Relaxed structures: Fm-3m LiCl(100) on P41212 SiO2(100)

8 cells of LiCl(100) on 3 of SiO2(100), with [001] along [010]; the film is strained by +1.2% and −2.5% in the plane and +0.8% along its normal. The learned potential PET-MAD placed the film on the substrate, for up to three pairs of terminations. DFT then relaxed up to 6 Å on each side of the interface, with the rest of the substrate held and the rest of the film rigid, and the same atoms of each slab alone.

The interface (64 Cl, 64 Li, 96 O and 48 Si atoms), relaxed in r2SCAN+rVV10:
272
Lattice="4.9536 0 0 0 20.5657 0 0 0 53.76" pbc="T T F"
O 1.137 3.572 7.249
O 1.137 10.427 7.249
O 1.137 17.282 7.249
O 0.629 6.293 7.728
O 0.629 13.148 7.728
O 0.629 20.004 7.728
O 3.039 5.474 7.808
O 3.039 12.329 7.808
O 3.039 19.185 7.808
Si 1.492 4.84 8.011
Si 1.492 11.696 8.011
Si 1.492 18.551 8.011
Si 4.087 6.593 8.054
Si 4.087 13.448 8.054
Si 4.087 20.304 8.054
O 3.666 1.179 8.52
O 3.666 8.034 8.52
O 3.666 14.889 8.52
O 1.343 4.765 9.669
O 1.343 11.62 9.669
O 1.343 18.475 9.669
Si 3.437 1.758 10.044
Si 3.437 8.613 10.044
Si 3.437 15.468 10.044
O 1.906 2.177 10.241
O 1.906 9.032 10.241
O 1.906 15.887 10.241
O 4.392 3.012 10.328
O 4.392 9.867 10.328
O 4.392 16.722 10.328
Si 0.978 3.47 10.551
Si 0.978 10.325 10.551
Si 0.978 17.18 10.551
O 3.796 0.462 10.953
O 3.796 7.317 10.953
O 3.796 14.172 10.953
O 1.174 3.877 12.101
O 1.174 10.733 12.101
O 1.174 17.588 12.101
Si 3.989 0 12.496
Si 3.989 6.855 12.496
Si 3.989 13.71 12.496
O 0.569 6.405 12.706
O 0.569 13.261 12.706
O 0.569 20.116 12.706
O 3.046 5.591 12.834
O 3.046 12.447 12.834
O 3.046 19.302 12.834
Si 1.513 5.141 13.044
Si 1.513 11.997 13.044
Si 1.513 18.852 13.044
O 3.651 1.264 13.439
O 3.651 8.119 13.439
O 3.651 14.974 13.439
O 1.302 4.691 14.577
O 1.302 11.547 14.577
O 1.302 18.402 14.577
Si 3.441 1.714 14.973
Si 3.441 8.569 14.973
Si 3.441 15.424 14.973
O 1.908 2.164 15.183
O 1.908 9.019 15.183
O 1.908 15.874 15.183
O 4.385 2.978 15.311
O 4.385 9.833 15.311
O 4.385 16.688 15.311
Si 0.964 3.428 15.521
Si 0.964 10.283 15.521
Si 0.964 17.138 15.521
O 3.779 0.45 15.916
O 3.779 7.305 15.916
O 3.779 14.16 15.916
O 1.174 3.877 17.054
O 1.174 10.733 17.054
O 1.174 17.588 17.054
Si 3.989 0 17.45
Si 3.989 6.855 17.45
Si 3.989 13.71 17.45
O 0.569 6.405 17.66
O 0.569 13.261 17.66
O 0.569 20.116 17.66
O 3.046 5.591 17.788
O 3.046 12.447 17.788
O 3.046 19.302 17.788
Si 1.513 5.141 17.998
Si 1.513 11.997 17.998
Si 1.513 18.852 17.998
O 3.651 1.264 18.393
O 3.651 8.119 18.393
O 3.651 14.974 18.393
O 1.302 4.691 19.531
O 1.302 11.547 19.531
O 1.302 18.402 19.531
Si 3.441 1.714 19.926
Si 3.441 8.569 19.926
Si 3.441 15.424 19.926
O 1.908 2.164 20.136
O 1.908 9.019 20.136
O 1.908 15.874 20.136
O 4.385 2.978 20.265
O 4.385 9.833 20.265
O 4.385 16.688 20.265
Si 0.964 3.428 20.475
Si 0.964 10.283 20.475
Si 0.964 17.138 20.475
O 3.781 0.463 20.874
O 3.853 7.333 20.872
O 3.747 14.157 20.883
O 1.268 3.815 22.006
O 1.056 10.722 22.024
O 1.21 17.637 21.998
Si 4.26 6.748 22.314
Si 4.023 0.092 22.432
O 0.876 6.365 22.368
Si 3.841 13.669 22.419
O 3.344 5.437 22.559
O 0.611 20.19 22.567
O 2.937 12.348 22.672
O 0.435 13.266 22.687
Si 1.784 5.101 22.811
O 3.087 19.38 22.769
Si 1.391 11.996 22.948
Si 1.55 18.936 22.921
O 3.721 1.398 23.33
O 3.272 14.804 23.392
O 4.04 7.849 23.46
O 1.615 4.768 24.382
O 2.063 9.057 24.541
O 1.158 11.539 24.502
O 1.309 18.486 24.464
O 4.241 16.779 24.644
Si 3.493 8.343 24.89
Si 3.309 15.453 24.884
Si 3.801 1.687 24.954
O 4.729 3.065 25.131
Si 1.066 10.101 25.207
O 1.786 15.99 25.214
Si 0.729 17.193 25.183
Si 1.287 3.51 25.339
O 2.314 2.307 25.352
O 4.53 9.552 25.37
O 4.249 0.451 25.767
O 3.306 7.248 26.01
O 3.838 14.502 26.025
Li 4.565 6.111 26.691
Cl 1.892 10.423 27.129
Li 2.82 13.399 27.107
Cl 1.462 4.531 27.194
Cl 0.244 17.713 27.176
Li 4.555 0.018 27.446
Li 4.818 14.808 27.624
Li 2.516 7.622 27.672
Cl 0.102 7.712 28.419
Cl 4.537 12.473 28.429
Cl 2.134 15.216 28.524
Cl 2.336 19.991 28.503
Cl 4.662 2.102 28.593
Li 2.209 1.783 28.7
Li 4.905 10.181 28.705
Li 2.209 17.637 28.699
Li 4.722 2.153 30.992
Li 4.809 7.266 31.039
Cl 2.333 7.412 31.041
Cl 4.745 9.947 31.029
Li 4.681 12.666 30.971
Li 2.215 14.952 31.015
Li 2.274 20.161 31.027
Cl 2.244 2.237 31.101
Cl 4.755 4.827 31.075
Cl 2.214 12.433 31.133
Cl 4.695 15.124 31.126
Cl 2.247 17.601 31.071
Cl 4.747 20.116 31.179
Li 2.279 4.787 31.291
Li 2.274 9.98 31.364
Li 4.725 17.652 31.364
Li 2.259 2.208 33.691
Cl 4.736 2.208 33.691
Cl 2.259 4.779 33.691
Li 4.736 4.779 33.691
Li 2.259 7.35 33.691
Cl 4.736 7.35 33.691
Cl 2.259 9.921 33.691
Li 4.736 9.921 33.691
Li 2.259 12.491 33.691
Cl 4.736 12.491 33.691
Cl 2.259 15.062 33.691
Li 4.736 15.062 33.691
Li 2.259 17.633 33.691
Cl 4.736 17.633 33.691
Cl 2.259 20.203 33.691
Li 4.736 20.203 33.691
Cl 2.259 2.208 36.251
Li 4.736 2.208 36.251
Li 2.259 4.779 36.251
Cl 4.736 4.779 36.251
Cl 2.259 7.35 36.251
Li 4.736 7.35 36.251
Li 2.259 9.921 36.251
Cl 4.736 9.921 36.251
Cl 2.259 12.491 36.251
Li 4.736 12.491 36.251
Li 2.259 15.062 36.251
Cl 4.736 15.062 36.251
Cl 2.259 17.633 36.251
Li 4.736 17.633 36.251
Li 2.259 20.203 36.251
Cl 4.736 20.203 36.251
Li 2.259 2.208 38.812
Cl 4.736 2.208 38.812
Cl 2.259 4.779 38.812
Li 4.736 4.779 38.812
Li 2.259 7.35 38.812
Cl 4.736 7.35 38.812
Cl 2.259 9.921 38.812
Li 4.736 9.921 38.812
Li 2.259 12.491 38.812
Cl 4.736 12.491 38.812
Cl 2.259 15.062 38.812
Li 4.736 15.062 38.812
Li 2.259 17.633 38.812
Cl 4.736 17.633 38.812
Cl 2.259 20.203 38.812
Li 4.736 20.203 38.812
Cl 2.259 2.208 41.372
Li 4.736 2.208 41.372
Li 2.259 4.779 41.372
Cl 4.736 4.779 41.372
Cl 2.259 7.35 41.372
Li 4.736 7.35 41.372
Li 2.259 9.921 41.372
Cl 4.736 9.921 41.372
Cl 2.259 12.491 41.372
Li 4.736 12.491 41.372
Li 2.259 15.062 41.372
Cl 4.736 15.062 41.372
Cl 2.259 17.633 41.372
Li 4.736 17.633 41.372
Li 2.259 20.203 41.372
Cl 4.736 20.203 41.372
Cl 4.736 2.206 43.904
Cl 2.259 4.777 43.904
Cl 4.736 7.348 43.904
Cl 2.259 9.918 43.904
Cl 4.736 12.489 43.904
Cl 2.259 15.06 43.904
Cl 4.736 17.631 43.904
Cl 2.259 20.201 43.904
Li 2.265 2.215 43.97
Li 4.742 4.786 43.97
Li 2.265 7.357 43.97
Li 4.742 9.928 43.97
Li 2.265 12.498 43.97
Li 4.742 15.069 43.97
Li 2.265 17.64 43.97
Li 4.742 20.21 43.97
Li 4.737 2.213 46.34
Li 2.26 4.783 46.34
Li 4.737 7.354 46.34
Li 2.26 9.925 46.34
Li 4.737 12.495 46.34
Li 2.26 15.066 46.34
Li 4.737 17.637 46.34
Li 2.26 20.208 46.34
Cl 2.26 2.207 46.521
Cl 4.737 4.778 46.521
Cl 2.26 7.349 46.521
Cl 4.737 9.919 46.521
Cl 2.26 12.49 46.521
Cl 4.737 15.061 46.521
Cl 2.26 17.631 46.521
Cl 4.737 20.202 46.521

The strained slab of Fm-3m LiCl(100) alone (64 Cl and 64 Li atoms), relaxed in r2SCAN+rVV10:
128
Lattice="4.9536 0 0 0 20.5657 0 0 0 32" pbc="T T F"
Cl 4.735 2.205 7.015
Cl 2.258 4.774 7.012
Cl 4.737 7.346 7.007
Cl 2.261 9.917 7.009
Cl 4.737 12.489 7.006
Cl 2.256 15.059 7.011
Cl 4.733 17.628 7.009
Cl 2.258 20.202 7.01
Li 2.258 2.201 7.201
Li 4.733 4.787 7.205
Li 2.261 7.344 7.198
Li 4.738 9.914 7.198
Li 2.266 12.496 7.202
Li 4.726 15.049 7.198
Li 2.255 17.627 7.199
Li 4.734 20.203 7.199
Li 4.735 2.207 9.548
Li 2.259 9.918 9.545
Li 4.735 17.631 9.545
Cl 2.259 2.206 9.63
Li 2.259 4.776 9.551
Cl 4.736 4.777 9.631
Cl 2.26 7.348 9.627
Li 4.737 7.35 9.553
Cl 4.736 9.918 9.627
Cl 2.258 12.489 9.629
Li 4.735 12.491 9.553
Li 2.258 15.065 9.551
Cl 4.736 15.059 9.628
Cl 2.259 17.63 9.628
Li 2.258 20.203 9.553
Cl 4.735 20.2 9.628
Li 2.259 2.207 12.164
Cl 4.735 2.207 12.164
Cl 2.259 4.778 12.164
Li 4.735 4.778 12.164
Li 2.259 7.349 12.164
Cl 4.735 7.349 12.164
Cl 2.259 9.919 12.164
Li 4.735 9.919 12.164
Li 2.259 12.49 12.164
Cl 4.735 12.49 12.164
Cl 2.259 15.061 12.164
Li 4.735 15.061 12.164
Li 2.259 17.631 12.164
Cl 4.735 17.631 12.164
Cl 2.259 20.202 12.164
Li 4.735 20.202 12.164
Cl 2.259 2.207 14.724
Li 4.735 2.207 14.724
Li 2.259 4.778 14.724
Cl 4.735 4.778 14.724
Cl 2.259 7.349 14.724
Li 4.735 7.349 14.724
Li 2.259 9.919 14.724
Cl 4.735 9.919 14.724
Cl 2.259 12.49 14.724
Li 4.735 12.49 14.724
Li 2.259 15.061 14.724
Cl 4.735 15.061 14.724
Cl 2.259 17.631 14.724
Li 4.735 17.631 14.724
Li 2.259 20.202 14.724
Cl 4.735 20.202 14.724
Li 2.259 2.207 17.284
Cl 4.735 2.207 17.284
Cl 2.259 4.778 17.284
Li 4.735 4.778 17.284
Li 2.259 7.349 17.284
Cl 4.735 7.349 17.284
Cl 2.259 9.919 17.284
Li 4.735 9.919 17.284
Li 2.259 12.49 17.284
Cl 4.735 12.49 17.284
Cl 2.259 15.061 17.284
Li 4.735 15.061 17.284
Li 2.259 17.631 17.284
Cl 4.735 17.631 17.284
Cl 2.259 20.202 17.284
Li 4.735 20.202 17.284
Cl 2.259 2.207 19.845
Li 4.735 2.207 19.845
Li 2.259 4.778 19.845
Cl 4.735 4.778 19.845
Cl 2.259 7.349 19.845
Li 4.735 7.349 19.845
Li 2.259 9.919 19.845
Cl 4.735 9.919 19.845
Cl 2.259 12.49 19.845
Li 4.735 12.49 19.845
Li 2.259 15.061 19.845
Cl 4.735 15.061 19.845
Cl 2.259 17.631 19.845
Li 4.735 17.631 19.845
Li 2.259 20.202 19.845
Cl 4.735 20.202 19.845
Li 2.264 2.214 22.443
Cl 4.735 2.205 22.377
Cl 2.259 4.776 22.377
Li 4.741 4.785 22.443
Cl 4.735 7.346 22.377
Li 2.264 7.356 22.443
Cl 2.259 9.917 22.377
Li 4.741 9.926 22.443
Li 2.264 12.497 22.443
Cl 4.735 12.488 22.377
Cl 2.259 15.059 22.377
Li 4.741 15.068 22.443
Li 2.264 17.638 22.443
Cl 4.735 17.629 22.377
Cl 2.259 20.2 22.377
Li 4.741 20.209 22.443
Li 4.737 2.211 24.813
Li 2.26 4.782 24.813
Li 4.737 7.353 24.813
Li 2.26 9.923 24.813
Li 4.737 12.494 24.813
Li 2.26 15.065 24.813
Li 4.737 17.635 24.813
Li 2.26 20.206 24.813
Cl 2.26 2.206 24.994
Cl 4.737 4.777 24.994
Cl 2.26 7.347 24.994
Cl 4.737 9.918 24.994
Cl 2.26 12.489 24.994
Cl 4.737 15.059 24.994
Cl 2.26 17.63 24.994
Cl 4.737 20.201 24.994

The interface (64 Cl, 64 Li, 96 O and 48 Si atoms), relaxed in r2SCAN+rVV10:
272
Lattice="4.9536 0 0 0 20.5657 0 0 0 53.76" pbc="T T F"
O 3.676 0.324 6.686
O 3.676 7.179 6.686
O 3.676 14.034 6.686
Si 3.956 0.176 8.163
Si 3.956 7.031 8.163
Si 3.956 13.886 8.163
O 0.573 6.581 8.632
O 0.573 13.436 8.632
O 0.573 20.291 8.632
O 3.128 5.717 8.945
O 3.128 12.572 8.945
O 3.128 19.428 8.945
O 3.649 1.395 9.232
Si 1.604 5.606 9.237
O 3.649 8.251 9.232
Si 1.604 12.461 9.237
O 3.649 15.106 9.232
Si 1.604 19.317 9.237
O 1.16 4.533 10.286
O 1.16 11.389 10.286
O 1.16 18.244 10.286
Si 3.381 1.703 10.771
Si 3.381 8.559 10.771
Si 3.381 15.414 10.771
O 1.815 2.079 11.005
O 1.815 8.934 11.005
O 1.815 15.789 11.005
O 4.274 2.967 11.251
O 4.274 9.822 11.251
O 4.274 16.677 11.251
Si 0.876 3.332 11.362
Si 0.876 10.187 11.362
Si 0.876 17.043 11.362
O 3.744 0.414 11.684
O 3.744 7.269 11.684
O 3.744 14.124 11.684
O 1.174 3.877 12.835
O 1.174 10.733 12.835
O 1.174 17.588 12.835
Si 3.989 0 13.231
Si 3.989 6.855 13.231
Si 3.989 13.71 13.231
O 0.569 6.405 13.441
O 0.569 13.261 13.441
O 0.569 20.116 13.441
O 3.046 5.591 13.569
O 3.046 12.447 13.569
O 3.046 19.302 13.569
Si 1.513 5.141 13.779
Si 1.513 11.997 13.779
Si 1.513 18.852 13.779
O 3.651 1.264 14.175
O 3.651 8.119 14.175
O 3.651 14.974 14.175
O 1.302 4.691 15.312
O 1.302 11.547 15.312
O 1.302 18.402 15.312
Si 3.441 1.714 15.708
Si 3.441 8.569 15.708
Si 3.441 15.424 15.708
O 1.908 2.164 15.918
O 1.908 9.019 15.918
O 1.908 15.874 15.918
O 4.385 2.978 16.046
O 4.385 9.833 16.046
O 4.385 16.688 16.046
Si 0.964 3.428 16.256
Si 0.964 10.283 16.256
Si 0.964 17.138 16.256
O 3.779 0.45 16.651
O 3.779 7.305 16.651
O 3.779 14.16 16.651
O 1.174 3.877 17.789
O 1.174 10.733 17.789
O 1.174 17.588 17.789
Si 3.989 0 18.185
Si 3.989 6.855 18.185
Si 3.989 13.71 18.185
O 0.569 6.405 18.395
O 0.569 13.261 18.395
O 0.569 20.116 18.395
O 3.046 5.591 18.523
O 3.046 12.447 18.523
O 3.046 19.302 18.523
Si 1.513 5.141 18.733
Si 1.513 11.997 18.733
Si 1.513 18.852 18.733
O 3.651 1.264 19.128
O 3.651 8.119 19.128
O 3.651 14.974 19.128
O 1.302 4.691 20.266
O 1.302 11.547 20.266
O 1.302 18.402 20.266
Si 3.441 1.714 20.661
Si 3.441 8.569 20.661
Si 3.441 15.424 20.661
O 1.908 2.164 20.872
O 1.908 9.019 20.872
O 1.908 15.874 20.872
O 4.385 2.978 21
O 4.385 9.833 21
O 4.385 16.688 21
Si 0.964 3.428 21.21
Si 0.964 10.283 21.21
Si 0.964 17.138 21.21
O 3.742 7.272 21.575
O 3.663 14.196 21.681
O 3.991 0.611 21.753
O 1.484 3.893 22.667
O 0.954 10.895 22.722
O 1.107 17.473 22.749
O 3.29 19.022 22.842
O 0.763 6.383 23.035
Si 4.177 6.845 23.06
Si 4.247 20.294 23.104
Si 3.54 13.917 23.278
Si 1.891 18.619 23.543
O 0.842 19.887 23.463
Si 1.676 5.194 23.596
O 3.217 5.659 23.608
O 2.573 12.679 23.605
O 0.072 13.402 23.665
Si 1.072 12.128 23.787
O 4.535 2.78 23.965
O 4.133 8.114 24.032
O 2.915 15.238 24.02
O 3.689 0.412 24.488
O 2.365 17.82 24.869
Si 3.602 1.925 25.019
Si 0.699 3.126 25.141
O 1.146 4.681 25.065
O 2.266 9.484 25.066
O 2.056 2.263 25.212
O 0.821 11.571 25.291
Si 2.866 16.311 25.254
Si 3.556 8.616 25.439
O 4.377 16.205 25.772
Si 1.216 10.218 26.084
O 4.76 9.325 26.247
O 4.592 2.491 26.278
O 1.864 15.988 26.509
Cl 2.916 7.034 26.573
Si 0.481 16.834 26.802
O 0.388 18.346 27.054
O 1.795 10.209 27.542
Li 0.332 9.165 28.229
Li 4.754 2.927 28.356
Cl 2.331 3.023 28.72
Cl 4.895 15.896 28.736
Li 4.941 18.955 28.697
Cl 4.923 5.654 28.966
Li 2.243 11.217 28.984
Cl 2.327 13.587 29.136
Cl 4.865 0.654 29.174
Li 2.411 5.295 29.23
Li 2.39 0.528 29.332
Li 4.802 13.36 29.341
Li 2.437 16.132 29.256
Cl 2.523 18.573 29.271
Cl 4.59 11.016 29.392
Li 4.867 5.703 31.443
Cl 2.387 5.767 31.61
Li 4.859 0.655 31.69
Cl 4.846 3.201 31.736
Cl 4.837 8.289 31.673
Li 2.347 13.45 31.702
Cl 4.828 13.577 31.749
Cl 2.387 16.031 31.694
Li 2.419 18.634 31.687
Cl 2.382 0.643 31.758
Li 2.366 3.142 31.796
Li 4.771 10.779 31.779
Cl 2.282 10.87 31.779
Cl 4.895 18.585 31.793
Li 2.36 8.32 31.933
Li 4.867 16.151 31.939
Li 2.366 0.616 34.308
Cl 4.843 0.616 34.308
Cl 2.366 3.187 34.308
Li 4.843 3.187 34.308
Li 2.366 5.758 34.308
Cl 4.843 5.758 34.308
Cl 2.366 8.329 34.308
Li 4.843 8.329 34.308
Li 2.366 10.899 34.308
Cl 4.843 10.899 34.308
Cl 2.366 13.47 34.308
Li 4.843 13.47 34.308
Li 2.366 16.041 34.308
Cl 4.843 16.041 34.308
Cl 2.366 18.611 34.308
Li 4.843 18.611 34.308
Cl 2.366 0.616 36.868
Li 4.843 0.616 36.868
Li 2.366 3.187 36.868
Cl 4.843 3.187 36.868
Cl 2.366 5.758 36.868
Li 4.843 5.758 36.868
Li 2.366 8.329 36.868
Cl 4.843 8.329 36.868
Cl 2.366 10.899 36.868
Li 4.843 10.899 36.868
Li 2.366 13.47 36.868
Cl 4.843 13.47 36.868
Cl 2.366 16.041 36.868
Li 4.843 16.041 36.868
Li 2.366 18.611 36.868
Cl 4.843 18.611 36.868
Li 2.366 0.616 39.429
Cl 4.843 0.616 39.429
Cl 2.366 3.187 39.429
Li 4.843 3.187 39.429
Li 2.366 5.758 39.429
Cl 4.843 5.758 39.429
Cl 2.366 8.329 39.429
Li 4.843 8.329 39.429
Li 2.366 10.899 39.429
Cl 4.843 10.899 39.429
Cl 2.366 13.47 39.429
Li 4.843 13.47 39.429
Li 2.366 16.041 39.429
Cl 4.843 16.041 39.429
Cl 2.366 18.611 39.429
Li 4.843 18.611 39.429
Cl 2.366 0.616 41.989
Li 4.843 0.616 41.989
Li 2.366 3.187 41.989
Cl 4.843 3.187 41.989
Cl 2.366 5.758 41.989
Li 4.843 5.758 41.989
Li 2.366 8.329 41.989
Cl 4.843 8.329 41.989
Cl 2.366 10.899 41.989
Li 4.843 10.899 41.989
Li 2.366 13.47 41.989
Cl 4.843 13.47 41.989
Cl 2.366 16.041 41.989
Li 4.843 16.041 41.989
Li 2.366 18.611 41.989
Cl 4.843 18.611 41.989
Cl 4.843 0.614 44.521
Cl 2.366 3.185 44.521
Cl 4.843 5.756 44.521
Cl 2.366 8.326 44.521
Cl 4.843 10.897 44.521
Cl 2.366 13.468 44.521
Cl 4.843 16.038 44.521
Cl 2.366 18.609 44.521
Li 2.372 0.623 44.587
Li 4.849 3.194 44.587
Li 2.372 5.765 44.587
Li 4.849 8.335 44.587
Li 2.372 10.906 44.587
Li 4.849 13.477 44.587
Li 2.372 16.047 44.587
Li 4.849 18.618 44.587
Li 4.844 0.62 46.957
Li 2.367 3.191 46.957
Li 4.844 5.762 46.957
Li 2.367 8.332 46.957
Li 4.844 10.903 46.957
Li 2.367 13.474 46.957
Li 4.844 16.045 46.957
Li 2.367 18.615 46.957
Cl 2.368 0.615 47.138
Cl 4.844 3.186 47.138
Cl 2.368 5.756 47.138
Cl 4.844 8.327 47.138
Cl 2.368 10.898 47.138
Cl 4.844 13.469 47.138
Cl 2.368 16.039 47.138
Cl 4.844 18.61 47.138
